Relaxed surfaces of Hf5TiN5 (C2/m)

Miller indices refer to the conventional cell with roughly a = 10.0 Å, b = 4.5 Å, c = 6.3 Å, beta = 108.8°. A slab's termination, or an adsorbate's site, needn't be the most stable one. Unless it was free, the lattice is the bulk crystal's, which may come from another functional.

A (001) slab (20 Hf, 20 N and 4 Ti atoms), relaxed in RPBE:
44
Lattice="5.5354 0 0 -1.7628 8.3247 0 0 0 27.0889" pbc="T T F"
Hf 5.354 0.061 7.668
N 3.734 0.875 8.518
N 0.027 4.987 8.572
Hf 0.924 6.915 8.592
Hf 4.736 3.037 8.658
Hf 1.977 1.703 9.513
N 2.868 3.721 9.503
N -0.859 7.925 9.472
Hf 3.741 5.771 9.551
Ti 4.635 0.343 10.53
N 0.042 2.528 10.509
Ti 1.097 4.551 10.519
N 1.852 6.655 10.502
N 2.759 1.249 11.463
N -0.891 5.431 11.498
Hf -0.006 7.52 11.467
Hf 3.731 3.341 11.574
N 5.492 0.002 12.536
Hf 0.94 2.106 12.51
N 1.87 4.188 12.525
Hf 2.805 6.238 12.511
Hf 3.658 0.837 13.535
Hf 0.023 5.02 13.554
N 1.81 1.669 14.564
Hf 2.74 3.752 14.579
N 3.724 5.855 14.553
Hf -0.887 7.944 14.578
Hf -0.05 2.517 15.515
N 4.572 0.426 15.591
N 0.922 4.609 15.626
Hf 1.924 6.663 15.621
Ti 2.583 1.307 16.57
N 3.639 3.33 16.58
Ti -0.955 5.514 16.559
N 0.066 7.527 16.587
Hf 5.475 0.087 17.538
N 0.813 2.136 17.586
Hf 1.704 4.154 17.576
N 2.777 6.258 17.617
Hf 4.48 2.821 18.43
N 3.654 0.87 18.517
Hf 0.993 7.268 18.497
N -0.053 4.982 18.571
Hf 3.862 5.796 19.421

A (001) slab with CO added as an adsorbate (1 C, 20 Hf, 20 N, 1 O and 4 Ti atoms), relaxed in RPBE with the first 31 atoms held:
46
Lattice="5.5354 0 0 -1.7628 8.3247 0 0 0 27.0889" pbc="T T F"
Hf 5.354 0.061 6.418
N 3.734 0.875 7.268
N 0.027 4.987 7.322
Hf 0.924 6.915 7.342
Hf 4.736 3.037 7.408
N -0.859 7.925 8.222
Hf 1.977 1.703 8.263
N 2.868 3.721 8.253
Hf 3.741 5.771 8.301
Ti 4.635 0.343 9.28
N 0.042 2.528 9.259
Ti 1.097 4.551 9.269
N 1.852 6.655 9.252
N 2.759 1.249 10.213
N -0.891 5.431 10.248
Hf -0.006 7.52 10.217
Hf 3.731 3.341 10.324
N 5.492 0.002 11.286
Hf 0.94 2.106 11.26
N 1.87 4.188 11.275
Hf 2.805 6.238 11.261
Hf 3.658 0.837 12.285
Hf 0.023 5.02 12.304
N 1.81 1.669 13.314
Hf 2.74 3.752 13.329
N 3.724 5.855 13.303
Hf -0.887 7.944 13.328
N 4.572 0.426 14.341
Hf -0.05 2.517 14.265
N 0.922 4.609 14.376
Hf 1.924 6.663 14.371
Ti 2.694 1.279 15.245
Ti -0.884 5.52 15.242
N 0.073 7.528 15.34
N 3.65 3.309 15.357
Hf -0.023 0.11 16.293
N 0.814 2.122 16.282
N 2.807 6.282 16.374
Hf 1.821 4.143 16.492
N 3.695 0.853 17.234
N -0.067 5.031 17.187
Hf 1.001 7.309 17.234
Hf 4.492 2.836 17.302
Hf 3.899 5.769 18.206
C 2.778 3.903 18.327
O 3.849 3.784 19.22

A (001) slab with CO added as an adsorbate (1 C, 20 Hf, 20 N, 1 O and 4 Ti atoms), relaxed in RPBE with the first 31 atoms held:
46
Lattice="5.5354 0 0 -1.7628 8.3247 0 0 0 27.0889" pbc="T T F"
Hf 5.354 0.061 6.418
N 3.734 0.875 7.268
N 0.027 4.987 7.322
Hf 0.924 6.915 7.342
Hf 4.736 3.037 7.408
N -0.859 7.925 8.222
Hf 1.977 1.703 8.263
N 2.868 3.721 8.253
Hf 3.741 5.771 8.301
Ti 4.635 0.343 9.28
N 0.042 2.528 9.259
Ti 1.097 4.551 9.269
N 1.852 6.655 9.252
N 2.759 1.249 10.213
N -0.891 5.431 10.248
Hf -0.006 7.52 10.217
Hf 3.731 3.341 10.324
N 5.492 0.002 11.286
Hf 0.94 2.106 11.26
N 1.87 4.188 11.275
Hf 2.805 6.238 11.261
Hf 3.658 0.837 12.285
Hf 0.023 5.02 12.304
N 1.81 1.669 13.314
Hf 2.74 3.752 13.329
N 3.724 5.855 13.303
Hf -0.887 7.944 13.328
N 4.572 0.426 14.341
Hf -0.05 2.517 14.265
N 0.922 4.609 14.376
Hf 1.924 6.663 14.371
Ti 2.593 1.234 15.347
N 3.634 3.309 15.327
Ti -0.87 5.575 15.304
N 0.059 7.547 15.313
Hf 5.492 0.09 16.293
N 0.819 2.133 16.338
Hf 1.701 4.146 16.332
N 2.809 6.261 16.318
N 3.681 0.889 17.228
Hf 4.48 2.846 17.174
N -0.071 4.957 17.265
Hf 1.06 7.182 17.364
Hf 3.77 5.818 18.232
C 1.861 6.627 19.285
O 2.668 6.189 20.135

A (010) slab (25 Hf, 25 N and 5 Ti atoms), relaxed in r2SCAN:
55
Lattice="6.3099 0 0 -3.0941 9.4444 0 0 0 24.0475" pbc="T T F"
N 3.155 0 7.433
N 3.19 3.143 7.45
N -0.002 3.151 7.413
N 0.026 6.302 7.45
N 3.218 6.293 7.413
Hf 1.608 4.722 7.503
Hf 1.628 1.62 7.61
Hf 4.707 1.64 7.589
Hf -1.491 7.805 7.589
Hf 1.588 7.824 7.61
Ti -1.547 4.722 7.731
Hf 0 0 9.748
Ti 3.155 0 9.747
N 1.621 1.547 9.775
N 4.705 1.606 9.754
Hf 0.012 3.151 9.779
Hf 3.169 3.161 9.781
N -1.547 4.722 9.845
Hf 0.047 6.284 9.781
Hf 3.204 6.294 9.779
N -1.49 7.838 9.754
N 1.595 7.897 9.775
N 3.155 0 12.024
Hf 1.61 1.59 12.024
Hf 4.721 1.585 12.024
N 3.2 3.128 12.024
N -0.011 3.159 12.024
Ti -1.547 4.722 12.024
Hf 1.608 4.722 12.024
N 0.016 6.317 12.024
N 3.227 6.285 12.024
Hf -1.505 7.86 12.024
Hf 1.605 7.855 12.024
N -1.547 4.722 14.202
Hf 0 0 14.299
Ti 3.155 0 14.3
N 1.621 1.547 14.273
N 4.705 1.606 14.293
Hf 0.012 3.151 14.268
Hf 3.169 3.161 14.267
Hf 0.047 6.284 14.267
Hf 3.204 6.294 14.268
N -1.49 7.838 14.293
N 1.595 7.897 14.273
Ti -1.547 4.722 16.317
Hf 1.628 1.62 16.437
Hf 1.588 7.824 16.437
Hf 4.707 1.64 16.459
Hf 1.608 4.722 16.544
Hf -1.491 7.805 16.459
N 3.155 0 16.615
N 3.19 3.143 16.598
N -0.002 3.151 16.635
N 0.026 6.302 16.598
N 3.218 6.293 16.635

A (20-1) slab (15 Hf, 15 N and 3 Ti atoms), relaxed in r2SCAN with the first 11 atoms held:
33
Lattice="4.5238 0 0 2.2619 6.6639 0 0 0 26.2243" pbc="T T F"
Hf 0 0 11.984
Hf 2.262 2.242 11.987
N 4.524 2.252 11.997
N 2.262 4.412 11.971
Hf 4.524 4.422 11.982
N 4.524 0.039 14.223
N 2.262 2.226 14.22
Ti 4.524 2.226 14.22
Hf 2.262 4.442 14.187
N 4.524 4.413 14.217
Hf 2.262 0.01 14.253
N 2.262 4.441 7.464
N 4.524 6.654 7.46
Hf 2.262 2.245 7.593
Hf 4.524 4.494 7.613
Hf 2.262 6.597 7.601
N 2.262 2.263 9.727
N 4.524 4.433 9.731
N 2.262 6.63 9.715
Hf 4.524 6.656 9.746
Hf 4.524 2.223 9.786
Ti 2.262 4.45 9.798
N 2.262 0.055 16.441
Hf 2.262 2.217 16.439
Hf 2.262 6.643 16.448
N 4.524 2.18 16.493
Hf 4.524 4.457 16.451
Ti 4.524 6.602 18.489
Hf 4.524 2.208 18.627
N 2.262 2.189 18.748
Hf 2.262 4.5 18.669
N 4.524 0.014 18.761
N 4.524 4.444 18.805

A (201) slab (40 Hf, 40 N and 8 Ti atoms), relaxed in r2SCAN:
88
Lattice="9.0475 0 0 -2.2619 9.219 0 0 0 27.9283" pbc="T T F"
Hf -0.004 0.291 7.553
N 0.004 2.238 7.93
N 4.524 2.388 8.056
Hf 2.378 2.348 8.165
Hf 6.673 2.351 8.167
N 2.262 4.439 8.481
N 6.796 4.459 8.467
Hf 4.52 4.497 8.639
Hf 0.009 4.393 8.683
N 0.026 6.528 9.062
N 4.48 6.559 9.074
Ti 2.205 6.39 9.319
Ti 6.868 6.375 9.272
N 6.783 8.698 9.53
Hf 0.057 8.595 9.594
Hf 4.458 8.602 9.59
N 2.256 8.624 9.673
Hf 4.523 1.564 10.139
N 2.289 1.61 10.154
N 6.762 1.618 10.156
Hf 0.004 1.676 10.205
Hf 2.256 3.832 10.774
Hf 6.79 3.845 10.762
Hf -0.002 5.989 11.306
N 2.266 5.996 11.301
Hf 4.529 5.981 11.292
N 6.785 6.022 11.281
N -0.011 8.188 11.735
N 4.535 8.185 11.726
Hf 6.781 8.203 11.687
Hf 2.266 8.145 11.828
Ti 2.306 1.136 12.26
N 4.523 1.088 12.333
Ti 6.743 1.145 12.25
N 0 1.103 12.35
N 2.267 3.24 12.943
N 6.782 3.245 12.938
Hf 0 3.259 12.905
Hf 4.524 3.258 12.907
Hf 2.26 5.419 13.427
Hf 6.788 5.405 13.419
N -0.015 5.423 13.511
N 4.538 5.419 13.507
Hf -0.026 7.603 13.967
Hf 4.549 7.596 13.962
N 2.248 0.561 14.421
N 6.801 0.557 14.417
Hf -0.002 0.575 14.509
Hf 4.525 0.561 14.501
N 0.004 2.735 14.99
Hf 2.262 2.722 15.021
N 4.519 2.74 14.985
Hf 6.785 2.721 15.024
N 2.263 4.892 15.595
N 6.785 4.877 15.578
Ti 0.043 4.835 15.678
Ti 4.48 4.844 15.669
Hf 2.258 7.054 16.1
N -0.011 7.014 16.202
N 4.534 7.011 16.193
Hf 6.79 6.996 16.242
Hf -0.006 9.218 16.637
N 2.258 9.203 16.627
Hf 4.526 9.21 16.622
N 6.787 9.177 16.647
Hf -0.004 2.135 17.166
Hf 4.53 2.148 17.154
Hf 6.782 4.304 17.723
N 0.023 4.361 17.772
Hf 2.263 4.416 17.789
N 4.497 4.37 17.774
Hf 0.066 6.597 18.338
N 2.268 6.575 18.256
Hf 4.467 6.604 18.334
N 6.788 6.501 18.399
Ti 2.318 8.809 18.609
Ti 6.703 8.824 18.656
N 0.044 8.64 18.854
N 4.498 8.671 18.866
Hf 6.777 1.587 19.246
Hf 2.266 1.483 19.289
N 4.524 1.541 19.448
N -0.01 1.521 19.461
Hf 0.112 3.629 19.762
Hf 4.408 3.632 19.763
N 2.261 3.592 19.872
N 6.782 3.742 19.998
Hf 6.789 5.689 20.375
